Relaxed point defects in CuLi11Na4Si8Sr8O32 (I-4)

Each is one defect in a periodic cell, named by the atoms that it adds and removes. Nearby atoms may have rearranged, and its site needn't be the most stable one. Unless it was free, the lattice is the bulk crystal's, which may come from another functional.

O in place of one Sr atom (CuLi11Na4O33Si8Sr7, charge -2, atomic moments summing to 1.8 μB), loosely relaxed in r2SCAN:
64
Lattice="5.2631 5.2631 -6.7147 5.2631 5.2631 6.7147 5.2631 -5.2631 -6.7147" pbc="T T T"
O 8.858 1.079 -10.8
Li 10.646 0.157 -10.392
O 11.513 1.727 -9.348
Si 10.543 2.641 -8.395
Sr 7.992 -0.017 -8.34
O 6.181 -1.66 -7.562
O 11.445 3.649 -7.466
O 9.665 1.654 -7.419
Na 8.056 3.373 -7.406
O 5.94 3.329 -7.129
Li 10.524 -0.001 -6.692
Li 10.54 5.25 -6.72
O 8.94 -0.901 -6.06
O 6.787 0.665 -5.99
O 14.31 4.527 -5.976
O 8.979 4.496 -5.775
Si 7.93 -0.06 -5.079
Sr 10.483 2.589 -5.081
Si 13.221 5.324 -5.01
Sr 5.344 -2.362 -4.899
Sr 5.447 2.436 -4.876
Si 7.932 5.307 -4.83
O 3.475 1.038 -4.179
O 8.747 1.054 -4.195
O 12.353 4.262 -4.105
O 7.237 -1.122 -4.04
O 7.031 4.257 -3.944
O 8.894 6.261 -3.889
Li 2.665 2.619 -3.398
Li 8.001 2.672 -3.399
Li 10.552 5.263 -3.339
Li 7.967 7.822 -3.287
O 11.481 1.827 -2.872
O 4.315 3.501 -2.663
O 9.53 3.611 -2.67
O 4.228 -1.727 -2.569
O 6.489 1.884 -2.597
O 11.623 6.966 -2.556
Li 3.694 0.194 -2.407
Sr 7.851 -0.008 -1.878
Si 10.546 2.659 -1.821
Si 5.34 2.632 -1.709
Sr 7.791 5.203 -1.677
Si 10.509 7.767 -1.654
O 1.683 0.153 -1.471
O 4.523 1.467 -0.917
O 9.698 1.575 -0.903
O 9.533 6.694 -0.931
O 6.082 3.651 -0.665
Na 2.511 2.077 -0.433
Li 10.511 5.212 -0.137
Na 7.933 2.595 0.011
Na 8.003 7.929 0.126
O 8.958 4.42 0.661
O 6.858 6.113 0.677
O 6.865 0.879 0.804
O 1.522 0.995 1.206
Si 7.9 5.249 1.605
Sr 5.191 2.656 1.654
O 7.029 4.136 2.433
Li 7.902 2.664 3.337
Li 5.889 5.088 3.685
O 4.421 3.564 4.121
Cu 5.43 5.211 6.406

O in place of one Sr atom (CuLi11Na4O33Si8Sr7, charge -4), loosely relaxed in r2SCAN:
64
Lattice="5.2631 5.2631 -6.7147 5.2631 5.2631 6.7147 5.2631 -5.2631 -6.7147" pbc="T T T"
O 8.861 0.939 -10.66
Li 10.566 0.063 -10.179
O 11.536 1.696 -9.333
Si 10.524 2.638 -8.463
Sr 7.883 0.008 -8.346
O 6.148 -1.685 -7.608
O 11.374 3.712 -7.555
O 9.629 1.693 -7.466
Na 8.095 3.656 -7.507
O 5.964 3.468 -7.205
Li 10.496 0.052 -6.735
Li 10.583 5.312 -6.622
O 8.939 -0.836 -6.018
O 6.743 0.671 -6.041
O 14.079 4.193 -5.663
O 9.018 4.469 -5.68
Si 7.851 -0.033 -5.082
Sr 10.422 2.579 -5.094
Sr 5.271 -2.529 -5.025
Sr 5.331 2.547 -4.988
Si 13.135 5.22 -4.854
Si 7.953 5.324 -4.811
O 3.552 0.96 -4.296
O 8.588 1.112 -4.18
O 7.131 -1.121 -4.092
O 6.949 4.316 -3.976
O 12.073 4.431 -3.89
O 8.893 6.231 -3.803
Li 7.854 2.702 -3.379
Li 7.872 7.823 -3.365
Li 10.477 5.218 -3.28
O 11.238 1.847 -3.01
Li 2.619 2.032 -2.994
O 4.268 -1.824 -2.755
Li 3.93 0.041 -2.637
O 9.366 3.601 -2.572
O 11.573 7.065 -2.58
O 6.355 1.84 -2.542
O 4.12 3.359 -2.5
Sr 7.954 0.005 -1.865
Si 10.461 2.629 -1.832
O 2.464 0.406 -1.664
Sr 7.862 5.291 -1.679
Si 5.318 2.691 -1.605
Si 10.491 7.823 -1.603
O 6.127 3.892 -0.859
O 9.667 1.574 -0.842
O 9.629 6.702 -0.788
Cu 0.756 0.276 -0.55
O 4.765 1.729 -0.44
Na 2.685 2.259 -0.413
Na 7.812 2.588 -0.148
Li 10.496 5.163 -0.097
Na 7.904 7.9 -0.052
O 8.91 4.341 0.576
O 6.851 6.118 0.662
O 6.966 0.885 0.866
O 1.706 1.128 1.185
Si 7.908 5.214 1.532
Sr 5.184 2.68 1.802
O 7.045 4.133 2.403
Li 7.899 2.623 3.316
Li 6.442 5.289 3.831
O 4.197 3.439 4.189

O in place of one Sr atom (CuLi11Na4O33Si8Sr7, charge -3, atomic moments summing to 1 μB), loosely relaxed in r2SCAN:
64
Lattice="5.2631 5.2631 -6.7147 5.2631 5.2631 6.7147 5.2631 -5.2631 -6.7147" pbc="T T T"
O 8.874 1.11 -10.81
Li 10.671 0.203 -10.488
O 11.519 1.734 -9.355
Sr 7.993 -0.029 -8.357
Si 10.543 2.652 -8.414
O 6.209 -1.683 -7.622
O 11.453 3.65 -7.474
O 9.658 1.663 -7.444
Na 8.023 3.385 -7.377
O 5.888 3.204 -7.054
Li 10.516 0.02 -6.682
O 8.955 -0.858 -6.039
O 6.717 0.579 -5.991
O 14.306 4.518 -5.948
O 9.011 4.501 -5.741
Si 7.906 -0.053 -5.076
Sr 10.458 2.602 -5.128
Si 13.231 5.35 -5.012
Sr 5.357 -2.332 -4.913
Sr 5.454 2.383 -4.821
Si 7.945 5.317 -4.828
O 3.459 1.041 -4.184
O 8.653 1.132 -4.235
O 12.336 4.334 -4.082
O 7.26 -1.12 -4.015
O 7.02 4.261 -3.966
O 8.901 6.263 -3.875
Li 2.638 -2.557 -3.362
Li 13.134 2.628 -3.421
Li 7.985 2.703 -3.379
Li 10.53 5.263 -3.307
Li 7.972 7.819 -3.282
O 11.401 1.918 -3.028
O 4.256 -1.721 -2.607
O 4.307 3.478 -2.649
O 9.456 3.639 -2.598
O 11.629 6.967 -2.56
O 6.504 1.899 -2.525
Li 3.526 0.152 -2.316
Sr 7.918 -0.01 -1.86
Si 10.541 2.649 -1.875
Si 5.329 2.643 -1.664
Sr 7.743 5.211 -1.687
Si 10.501 7.726 -1.64
O 1.855 0.001 -1.41
O 9.518 6.617 -0.978
O 9.756 1.536 -0.942
O 4.527 1.504 -0.839
O 6.065 3.685 -0.641
Na 2.447 1.953 -0.515
Cu 0.316 -0.147 -0.311
Li 10.48 5.157 -0.194
Na 7.96 2.593 -0.1
Li 5.287 0.001 -0.002
Na 8.038 7.926 0.094
O 8.944 4.404 0.662
O 6.867 6.127 0.651
O 6.897 0.908 0.777
O 1.533 1.03 1.248
Si 7.891 5.253 1.593
Sr 5.194 2.676 1.675
O 7.014 4.159 2.426
Li 6.11 5.236 3.793
O 4.39 3.525 4.165

O in place of one Cu atom (Li11Na4O33Si8Sr8, charge +1), loosely relaxed in r2SCAN:
64
Lattice="5.2631 5.2631 -6.7147 5.2631 5.2631 6.7147 5.2631 -5.2631 -6.7147" pbc="T T T"
O 8.792 0.947 -10.791
Li 10.457 -0.031 -10.106
O 11.509 1.709 -9.353
Sr 7.907 0.093 -8.446
Si 10.503 2.622 -8.411
O 6.205 -1.517 -7.583
O 6.259 3.47 -7.539
O 11.351 3.677 -7.497
O 9.682 1.585 -7.448
O 5.763 -4.755 -6.797
Na 7.986 -2.509 -6.822
Na 7.931 2.563 -6.572
O 8.883 4.434 -5.965
O 8.942 -0.851 -5.854
O 6.82 0.817 -5.869
O 13.976 4.24 -5.902
Sr 5.203 2.702 -5.162
Sr 10.578 2.603 -5.079
Si 7.911 5.227 -4.966
Si 13.075 5.231 -4.99
Si 7.885 -0.001 -4.936
Sr 5.204 -2.52 -4.818
O 3.561 0.986 -4.081
O 6.929 4.276 -4.11
O 8.758 6.279 -4.074
O 8.819 1.021 -4.035
O 12.091 4.334 -3.995
O 6.991 -0.977 -3.949
Li 5.308 0.137 -3.361
Li 7.817 2.553 -3.368
Li 10.563 5.389 -3.358
Li 7.912 -2.609 -3.333
O 11.489 6.964 -2.809
O 6.267 1.713 -2.653
O 11.515 1.718 -2.695
O 4.253 3.562 -2.671
O 4.215 -1.772 -2.648
O 9.289 3.266 -2.315
Sr 2.606 -0.079 -1.772
Si 10.554 7.847 -1.779
Si 5.24 2.617 -1.741
Si 10.656 2.666 -1.722
Sr 7.817 5.227 -1.653
Sr 7.914 -0.063 -1.627
O 9.675 6.776 -0.896
O 4.362 1.561 -0.841
O 6.082 3.634 -0.764
O 10.071 1.537 -0.45
Na 7.873 7.801 -0.179
Na 7.957 2.599 -0.148
Li 5.247 0.022 -0.044
Li 5.241 5.234 0.02
Li 10.524 5.263 -0.006
O 6.867 0.887 0.739
O 8.923 4.358 0.771
O 6.87 6.099 0.751
O 1.624 1.102 0.866
Sr 5.299 2.645 1.636
Si 7.902 5.251 1.701
O 6.971 4.276 2.652
Li 7.841 2.616 3.316
Li 5.219 5.215 3.288
Li 7.93 7.922 3.301
O 4.284 3.565 4.073

O in place of one Cu atom (Li11Na4O33Si8Sr8, charge -1), loosely relaxed in r2SCAN:
64
Lattice="5.2631 5.2631 -6.7147 5.2631 5.2631 6.7147 5.2631 -5.2631 -6.7147" pbc="T T T"
O 8.797 0.937 -10.825
Li 13.06 2.573 -10.106
O 11.517 1.644 -9.314
Si 10.485 2.612 -8.464
Sr 7.894 0.069 -8.441
O 11.323 3.693 -7.563
O 9.641 1.607 -7.471
O 6.226 3.483 -7.543
Na 7.849 -2.532 -7.048
Li 5.268 0.01 -6.688
Li 10.493 -0.03 -6.717
Na 7.933 2.632 -6.549
O 8.865 -0.89 -5.966
O 13.96 4.262 -5.972
O 6.821 0.851 -5.897
O 8.973 4.455 -5.871
Sr 5.203 2.756 -5.173
Sr 5.211 -2.723 -5.14
Si 7.853 -0.04 -4.987
Sr 10.576 2.628 -5.032
Si 13.076 5.196 -4.986
Si 8.106 5.231 -4.757
O 8.818 0.946 -4.081
O 6.957 4.295 -4.092
O 6.943 -1.027 -4.039
O 3.504 0.993 -4.04
O 12.212 4.244 -3.96
O 8.992 6.084 -3.701
Li 5.274 -0.005 -3.379
Li 10.486 -0.035 -3.403
Li 7.864 2.545 -3.377
Li 5.288 5.243 -3.337
Li 10.62 5.176 -3.217
O 9.5 3.525 -2.889
O 11.516 6.922 -2.75
O 4.211 -1.791 -2.717
O 6.258 1.7 -2.698
O 11.436 1.675 -2.683
O 4.25 3.552 -2.685
Si 5.247 2.601 -1.771
Si 10.424 2.668 -1.826
Si 10.548 7.82 -1.762
Sr 2.511 -0.06 -1.7
Sr 7.992 -0.007 -1.619
Sr 7.944 5.135 -1.603
O 11.287 3.79 -0.979
O 4.367 1.555 -0.866
O 9.412 1.841 -0.874
O 6.076 3.632 -0.796
O 9.678 6.805 -0.806
Na 7.82 7.809 -0.239
Li 5.247 -0.001 -0.08
O 1.238 1 0.206
Na 7.745 2.636 0.214
O 6.745 0.818 0.848
O 8.926 4.409 0.797
O 6.852 6.104 0.758
O 2.187 1.381 1.326
Sr 5.1 2.537 1.709
Si 7.875 5.259 1.725
O 6.924 4.23 2.602
Li 7.852 2.612 3.315
Li 7.886 7.877 3.351
O 4.268 3.501 4.044

O in place of one Cu atom (Li11Na4O33Si8Sr8, charge -3), loosely relaxed in r2SCAN:
64
Lattice="5.2631 5.2631 -6.7147 5.2631 5.2631 6.7147 5.2631 -5.2631 -6.7147" pbc="T T T"
O 8.764 0.989 -10.743
Li 13.134 2.614 -10.076
Li 7.93 -2.555 -10.004
Li 10.421 0 -9.988
Li 7.789 2.729 -9.902
O 11.519 1.666 -9.347
Sr 7.668 0.358 -8.362
Si 10.544 2.663 -8.447
O 7.118 2.75 -8.089
O 6.035 -1.423 -7.533
O 11.441 3.69 -7.536
O 9.736 1.65 -7.443
Na 7.87 -2.501 -7.039
Li 10.481 0.011 -6.732
Li 5.228 0.079 -6.622
Na 8.095 2.535 -6.24
O 8.847 -0.821 -5.977
O 8.997 4.479 -5.872
O 6.77 0.864 -5.77
O 13.836 4.183 -5.722
Sr 5.205 2.819 -5.236
Sr 5.246 -2.686 -5.054
Sr 10.657 2.678 -4.963
Si 7.905 5.312 -4.962
Si 7.863 -0.026 -4.933
Si 12.998 5.248 -4.847
O 6.928 4.244 -4.168
O 8.843 1.015 -4.09
O 3.534 1.117 -4.089
O 6.979 -1.051 -4.022
O 8.732 6.183 -3.879
O 12.097 4.346 -3.813
Li 10.407 5.289 -3.374
Li 5.34 0.041 -3.288
Li 7.858 2.562 -3.329
O 11.257 6.898 -3.069
O 9.479 3.574 -2.756
O 4.35 -1.688 -2.725
O 6.279 1.738 -2.661
O 11.489 1.794 -2.568
O 4.255 3.607 -2.638
Si 5.264 2.646 -1.756
Si 10.693 8.002 -1.836
Si 10.456 2.756 -1.711
Sr 7.943 5.238 -1.68
Sr 2.346 -0.135 -1.462
Sr 8.349 -0.12 -1.404
O 10.595 9.497 -0.952
O 9.82 6.903 -0.851
O 4.396 1.609 -0.829
O 6.117 3.697 -0.81
O 9.52 1.896 -0.709
Na 7.916 7.781 -0.189
Li 5.293 0.02 -0.124
Na 7.75 2.674 0.229
O 1.784 1.062 0.82
O 8.912 4.455 0.825
O 6.853 6.138 0.774
O 6.773 0.831 0.851
Sr 5.081 2.563 1.658
Si 7.89 5.329 1.764
O 6.953 4.346 2.687
Li 5.262 5.159 3.424
O 4.249 3.462 3.783

O in place of one Cu atom (Li11Na4O33Si8Sr8, charge -2, atomic moments summing to 0.9 μB), loosely relaxed in r2SCAN:
64
Lattice="5.2631 5.2631 -6.7147 5.2631 5.2631 6.7147 5.2631 -5.2631 -6.7147" pbc="T T T"
O 8.814 0.925 -10.852
Li 13.028 2.55 -10.152
O 11.52 1.642 -9.256
Sr 7.905 0.065 -8.406
Si 10.474 2.621 -8.445
O 6.234 3.436 -7.52
O 11.305 3.708 -7.544
O 9.621 1.632 -7.442
Na 7.827 -2.606 -7.05
Li 5.263 -0.005 -6.68
Na 7.948 2.681 -6.472
O 8.844 -0.881 -5.996
O 13.923 4.239 -5.993
O 6.821 0.857 -5.918
O 8.935 4.576 -5.874
Sr 5.303 -2.806 -5.206
Sr 5.214 2.803 -5.188
Si 7.85 -0.03 -5
Sr 10.574 2.676 -5.034
Si 13.072 5.184 -4.988
Si 8.097 5.418 -4.746
O 8.831 0.962 -4.121
O 6.932 4.421 -4.134
O 6.938 -0.962 -4.004
O 3.509 0.989 -4.046
O 12.239 4.23 -3.94
O 9.101 5.945 -3.559
Li 5.234 -0.01 -3.403
Li 7.885 2.569 -3.401
Li 5.298 5.274 -3.329
Li 10.662 5.086 -3.137
O 9.51 3.454 -2.9
O 6.266 1.747 -2.752
O 4.215 -1.797 -2.715
O 11.427 1.641 -2.717
O 4.253 3.573 -2.692
O 11.549 6.906 -2.732
Si 5.255 2.614 -1.794
Si 10.418 2.608 -1.824
Si 10.56 7.79 -1.757
Sr 2.497 -0.095 -1.685
Sr 7.964 -0.009 -1.654
Sr 7.978 5.076 -1.612
O 11.271 3.76 -0.99
O 4.383 1.543 -0.923
O 9.337 1.842 -0.889
O 6.078 3.627 -0.8
O 9.683 6.787 -0.795
Na 7.809 7.783 -0.301
Li 5.216 0.013 -0.078
O 1.084 0.94 -0.02
Li 5.24 5.232 0.018
Na 7.717 2.64 0.301
O 8.936 4.405 0.802
O 6.85 6.113 0.77
O 6.72 0.801 0.869
O 2.4 1.68 1.55
Sr 4.983 2.457 1.737
Si 7.878 5.254 1.722
O 6.925 4.209 2.58
Li 7.869 2.602 3.288
Li 5.238 5.214 3.268
Li 7.892 7.856 3.355
O 4.283 3.486 4.055

O in place of one Si atom (CuLi11Na4O33Si7Sr8, charge +2), loosely relaxed in r2SCAN:
64
Lattice="5.2631 5.2631 -6.7147 5.2631 5.2631 6.7147 5.2631 -5.2631 -6.7147" pbc="T T T"
O 8.893 0.94 -10.846
Li 7.928 2.574 -10.097
Li 10.373 -0.061 -10.012
O 11.897 2.13 -8.866
Sr 7.811 -0.085 -8.402
Si 10.441 2.622 -8.408
O 9.585 1.447 -7.725
O 6.105 -1.643 -7.412
O 6.126 3.611 -7.443
O 10.88 3.709 -7.138
Na 13.009 2.591 -6.855
Li 10.492 -0.009 -6.772
Li 5.263 -0.006 -6.67
Na 7.937 2.607 -6.65
O 9.574 4.092 -6.47
O 14.044 4.397 -6.135
O 8.912 -0.861 -5.946
O 6.841 0.878 -5.893
Sr 5.318 -2.652 -5.062
Sr 5.215 2.627 -5.07
Si 7.892 -0.004 -5
Si 13.138 5.276 -5.033
Sr 10.616 2.493 -4.849
O 7.471 5.884 -4.431
O 6.987 -1.011 -4.058
O 3.56 1.004 -4.055
O 12.278 4.244 -4.088
O 8.813 0.967 -4.023
O 8.808 6.23 -3.978
O 6.978 4.629 -3.917
Li 5.237 0.005 -3.513
Li 10.545 5.19 -3.415
Li 7.962 -2.55 -3.307
Li 2.69 2.607 -3.331
Li 7.969 2.63 -3.336
O 4.36 -1.734 -2.754
O 6.296 1.821 -2.746
O 4.284 3.581 -2.743
O 11.48 6.947 -2.676
O 11.543 1.699 -2.625
O 9.553 3.512 -2.621
Sr 7.768 -0.008 -1.808
Si 5.273 2.689 -1.776
Sr 2.702 -0.019 -1.725
Si 10.562 2.612 -1.684
Si 10.507 7.852 -1.706
Sr 7.939 5.271 -1.579
O 4.406 1.643 -0.87
O 9.595 1.556 -0.803
O 6.118 3.706 -0.816
O 9.66 6.863 -0.728
Cu 10.393 -0.033 -0.147
Na 7.872 2.654 -0.012
Li 5.273 0.355 0.087
Na 2.658 2.539 0.08
O 1.365 0.764 0.28
O 6.837 0.943 0.836
O 8.944 4.374 0.822
O 6.841 6.079 0.811
Sr 5.303 2.768 1.716
Si 7.905 5.247 1.745
O 7.009 4.262 2.723
Li 5.284 5.232 3.455
O 4.295 3.579 4.093

O in place of one Si atom (CuLi11Na4O33Si7Sr8, charge -2), loosely relaxed in r2SCAN:
64
Lattice="5.2631 5.2631 -6.7147 5.2631 5.2631 6.7147 5.2631 -5.2631 -6.7147" pbc="T T T"
O 8.787 1.035 -10.83
Li 10.599 0.124 -10.166
O 11.509 1.721 -9.366
Sr 7.956 0.039 -8.442
Si 10.51 2.605 -8.412
O 6.281 -1.526 -7.7
O 6.108 3.64 -7.544
O 11.3 3.714 -7.516
O 9.75 1.559 -7.393
Na 7.858 -2.664 -6.803
Na 7.936 2.705 -6.831
Li 10.343 -0.095 -6.72
O 6.859 0.949 -5.957
O 8.905 4.49 -5.99
O 8.789 -0.903 -5.939
O 14.047 4.352 -5.948
Sr 5.128 -2.433 -5.086
Sr 10.597 2.722 -5.082
Sr 5.255 2.818 -5.103
Si 7.847 0.054 -5.003
Si 7.912 5.316 -4.987
Si 13.108 5.28 -5.008
O 8.804 1.04 -4.106
O 7.026 4.288 -4.062
O 6.913 -0.886 -4.015
O 12.219 4.347 -3.99
O 8.865 6.257 -4.028
O 3.932 1.27 -3.773
Li 10.479 0.185 -3.456
Li 7.819 -2.652 -3.388
Li 5.501 0.376 -3.42
Li 7.959 2.617 -3.384
Li 2.761 2.72 -3.367
Li 10.569 5.286 -3.371
Li 13.074 7.787 -3.297
O 11.565 1.794 -2.765
O 9.589 3.589 -2.818
O 4.38 3.737 -2.678
O 4.109 -1.901 -2.603
O 11.456 6.903 -2.567
O 6.456 1.831 -2.518
Sr 2.802 0.115 -1.999
Si 10.583 2.73 -1.832
Si 5.31 2.73 -1.749
Sr 7.974 5.203 -1.74
Si 10.421 7.88 -1.721
Sr 7.93 -0.157 -1.576
O 9.704 1.684 -0.896
O 4.427 1.7 -0.815
O 6.089 3.772 -0.757
O 9.554 6.931 -0.728
Li 10.615 5.291 -0.183
Li 5.229 0.075 -0.051
Na 7.844 2.632 -0.106
O 9.159 4.283 0.243
O 6.793 0.895 0.802
O 1.581 1.018 0.953
Na 8.369 6.096 1.047
O 6.184 5.669 1.394
Sr 5.193 2.68 1.659
O 7.034 4.521 1.728
O 6.686 4.08 3.069
O 4.184 3.485 4
Cu 5.4 5.359 6.308

O in place of one Si atom (CuLi11Na4O33Si7Sr8, charge -4), loosely relaxed in r2SCAN:
64
Lattice="5.2631 5.2631 -6.7147 5.2631 5.2631 6.7147 5.2631 -5.2631 -6.7147" pbc="T T T"
O 8.858 0.914 -10.776
O 11.512 1.625 -9.408
Si 10.56 2.586 -8.451
Sr 7.891 0.146 -8.322
O 6.07 -1.498 -7.699
O 11.595 3.614 -7.705
O 9.787 1.537 -7.469
O 6.277 3.341 -7.441
O 6.326 -4.143 -6.767
Na 7.839 -2.616 -6.83
Cu 5.12 5.108 -6.47
O 9.33 4.246 -6.294
O 8.905 -0.797 -5.981
O 6.821 0.855 -5.929
O 14.105 4.19 -5.9
Na 7.654 3.156 -5.725
Sr 10.549 2.649 -5.151
Sr 5.52 -2.821 -4.978
Si 7.881 0.029 -5.004
Si 13.169 5.196 -4.969
Sr 5.151 2.438 -4.901
O 8.786 1.039 -4.089
O 6.996 -0.934 -4.009
O 12.274 4.229 -4.028
O 3.471 0.942 -3.843
O 6.662 3.887 -3.834
O 9.011 6.446 -3.735
Li 10.599 5.254 -3.563
Li 2.658 -2.62 -3.382
Li 5.234 5.051 -3.389
Li 7.886 -2.558 -3.285
Li 5.199 -0.153 -3.3
Li 7.907 2.52 -3.15
Li 13.041 2.573 -3.237
O 9.68 3.713 -3.041
O 11.39 1.702 -2.781
O 11.568 6.941 -2.796
O 4.284 -1.808 -2.686
O 6.126 1.525 -2.595
O 4.139 3.484 -2.545
Sr 7.872 5.085 -2.108
Si 10.445 2.743 -1.932
Si 10.598 7.783 -1.763
Sr 7.971 0.033 -1.721
Si 5.245 2.594 -1.695
Sr 2.69 -0.13 -1.313
O 9.127 2.077 -1.24
O 9.693 6.702 -0.928
O 6.148 3.641 -0.809
O 4.433 1.632 -0.669
Na 7.951 7.711 -0.209
Li 5.404 -0.006 -0.118
Li 5.362 5.238 -0.011
Li 10.498 5.198 -0.039
Na 7.852 2.761 0.301
O 6.939 0.815 0.776
O 6.979 6.066 0.816
O 9.121 4.395 1.042
Sr 5.125 2.563 1.63
Si 7.944 5.219 1.83
O 2.886 1.733 1.889
O 6.951 4.16 2.595
Li 5.386 5.253 3.403
O 4.387 3.625 4.153

O in place of one Si atom (CuLi11Na4O33Si7Sr8, charge +1, atomic moments summing to 0.9 μB), loosely relaxed in r2SCAN:
64
Lattice="5.2631 5.2631 -6.7147 5.2631 5.2631 6.7147 5.2631 -5.2631 -6.7147" pbc="T T T"
O 8.903 0.934 -10.827
O 11.795 2.004 -8.977
Sr 7.805 -0.041 -8.431
Si 10.402 2.599 -8.428
O 9.553 1.476 -7.656
O 6.065 -1.58 -7.475
O 6.145 3.601 -7.431
O 10.931 3.695 -7.199
Na 13.017 2.595 -6.935
Li 10.508 -0.007 -6.756
Na 7.903 -2.613 -6.697
Li 5.265 0.003 -6.666
Na 7.943 2.662 -6.569
O 9.641 4.111 -6.487
O 14.029 4.375 -6.096
O 8.937 -0.84 -5.919
O 6.845 0.878 -5.889
Sr 5.339 -2.669 -5.101
Si 7.892 0.003 -4.987
Sr 5.219 2.636 -5.046
Si 13.14 5.268 -5.007
Sr 10.612 2.511 -4.854
O 7.777 5.452 -4.625
O 6.99 -1.017 -4.054
O 12.268 4.253 -4.059
O 3.549 1.01 -4.03
O 8.799 0.986 -4.015
O 7.009 4.419 -3.841
O 8.853 6.18 -3.842
Li 5.202 -0.02 -3.482
Li 10.506 5.171 -3.396
Li 2.665 2.619 -3.332
Li 7.932 2.684 -3.327
Li 5.203 5.197 -3.305
Li 7.944 7.907 -3.314
O 4.307 -1.741 -2.746
O 11.523 1.708 -2.653
O 6.256 1.77 -2.714
O 9.572 3.541 -2.699
O 4.269 3.581 -2.721
O 11.509 6.975 -2.672
Sr 7.816 0.03 -1.813
Si 5.266 2.688 -1.762
Si 10.529 2.625 -1.717
Si 10.53 7.86 -1.692
Sr 2.648 0.029 -1.645
Sr 7.968 5.236 -1.613
O 9.5 1.623 -0.874
O 4.404 1.679 -0.81
O 6.123 3.716 -0.824
O 9.676 6.859 -0.727
Cu 10.385 0.006 -0.102
Li 5.318 0.361 0.053
Na 7.846 2.686 0.051
O 1.329 0.996 0.179
O 8.95 4.395 0.848
O 6.864 6.111 0.801
O 6.846 0.951 0.866
Sr 5.243 2.705 1.761
Si 7.897 5.266 1.757
O 6.97 4.273 2.698
Li 7.909 2.623 3.332
Li 5.298 5.229 3.443
O 4.281 3.557 4.104

Na in place of one O atom (CuLi11Na5O31Si8Sr8, charge +1), loosely relaxed in r2SCAN:
64
Lattice="5.2631 5.2631 -6.7147 5.2631 5.2631 6.7147 5.2631 -5.2631 -6.7147" pbc="T T T"
Na 10.466 -0.032 -10.807
O 8.619 1.162 -10.85
O 11.489 1.601 -9.407
Sr 7.725 0.002 -8.455
Li 10.509 0.013 -8.547
Si 10.534 2.591 -8.482
O 6.212 3.675 -7.672
O 9.688 1.479 -7.583
O 11.412 3.618 -7.574
O 6.131 -1.604 -7.47
Na 7.938 2.619 -6.77
Na 13.174 2.66 -6.705
Li 10.519 0.009 -6.392
O 8.993 4.426 -6.1
O 6.898 0.831 -5.981
O 8.932 -0.923 -5.897
O 14.215 4.398 -5.817
Si 7.847 5.19 -5.193
Sr 5.312 2.564 -5.125
Sr 5.113 -2.46 -5.023
Si 7.903 -0.024 -4.998
Sr 10.503 2.685 -5.007
Si 13.09 5.315 -5.047
O 8.694 6.29 -4.262
O 7.137 4.089 -4.186
O 6.935 -0.976 -4.056
O 3.608 0.978 -4.102
O 8.839 0.971 -4.071
O 12.164 4.335 -4.087
Li 10.504 5.272 -3.506
Li 7.841 -2.628 -3.437
Li 7.926 2.569 -3.377
Li 13.183 2.682 -3.442
Li 5.364 0.045 -3.314
O 11.412 6.934 -2.768
O 4.275 -1.75 -2.694
O 11.581 1.748 -2.7
O 4.276 3.648 -2.684
O 6.284 1.748 -2.648
O 9.553 3.523 -2.647
Sr 2.738 0.005 -1.86
Si 5.261 2.685 -1.763
Sr 8.047 5.291 -1.809
Si 10.511 7.91 -1.794
Sr 7.987 -0.026 -1.673
Si 10.583 2.621 -1.729
O 6.1 3.821 -0.882
O 9.766 1.557 -0.765
O 4.397 1.67 -0.825
O 9.702 6.907 -0.774
Li 5.278 0.003 -0.133
Na 7.872 2.642 -0.149
Li 10.524 5.279 -0.026
Cu 0.684 0.341 0.132
Na 2.595 2.554 0.094
O 6.843 0.831 0.618
O 8.866 4.461 0.654
O 6.831 6.216 0.825
Sr 5.259 2.578 1.65
Si 7.886 5.3 1.669
O 6.978 4.28 2.594
Li 7.794 2.661 3.356
Li 5.295 5.253 3.359
O 4.215 3.525 3.999

Na in place of one O atom (CuLi11Na5O31Si8Sr8, charge +3), loosely relaxed in r2SCAN:
64
Lattice="5.2631 5.2631 -6.7147 5.2631 5.2631 6.7147 5.2631 -5.2631 -6.7147" pbc="T T T"
O 8.666 1.231 -10.941
O 11.492 1.609 -9.472
Si 10.539 2.567 -8.504
Sr 7.828 0.084 -8.437
O 9.732 1.445 -7.594
O 11.409 3.57 -7.564
O 6.171 3.785 -7.494
Na 7.754 -2.582 -6.864
Li 5.314 0.064 -6.737
Na 7.975 2.68 -6.71
Na 13.239 2.736 -6.713
O 6.908 0.838 -5.985
O 8.902 -0.966 -5.919
O 14.247 4.481 -5.885
O 9.184 4.307 -5.792
Sr 10.714 2.53 -5.158
Sr 5.296 2.545 -5.072
Si 13.104 5.355 -5.068
Sr 5.138 -2.44 -4.997
Si 7.899 -0.038 -5.015
Si 8.589 4.647 -4.354
Na 5.303 5.27 -4.255
O 6.938 -1.003 -4.068
O 3.549 1.008 -4.075
O 8.827 0.959 -4.088
O 7.122 4.069 -4.093
O 12.251 4.367 -4.068
O 8.929 6.14 -3.849
Li 10.438 -0.015 -3.387
Li 13.204 2.759 -3.42
Li 7.883 7.853 -3.356
Li 5.253 0.038 -3.344
Li 7.792 2.401 -3.349
Li 10.793 5.419 -3.297
O 9.483 3.681 -3.061
O 11.51 1.821 -2.83
O 4.265 -1.735 -2.677
O 6.171 1.679 -2.671
O 4.274 3.647 -2.684
O 11.562 7.078 -2.63
Si 10.481 2.75 -1.985
Sr 2.649 0.028 -1.891
Li 5.299 5.205 -1.948
Sr 7.762 -0.033 -1.765
Si 5.203 2.64 -1.748
Si 10.545 7.968 -1.707
Sr 8.009 5.361 -1.488
O 9.554 1.758 -1.044
O 11.244 3.809 -1.023
O 6.076 3.739 -0.86
O 4.296 1.634 -0.819
O 9.753 6.947 -0.706
Cu 10.42 0.124 -0.515
Li 5.247 -0.036 -0.078
Na 7.819 2.646 0.024
Li 5.257 5.177 0.255
O 6.793 0.817 0.625
O 8.948 4.444 0.738
O 6.94 6.134 0.662
Sr 5.216 2.559 1.685
Si 7.903 5.292 1.678
O 6.936 4.312 2.579
Li 7.832 2.701 3.33
O 4.242 3.568 4.081
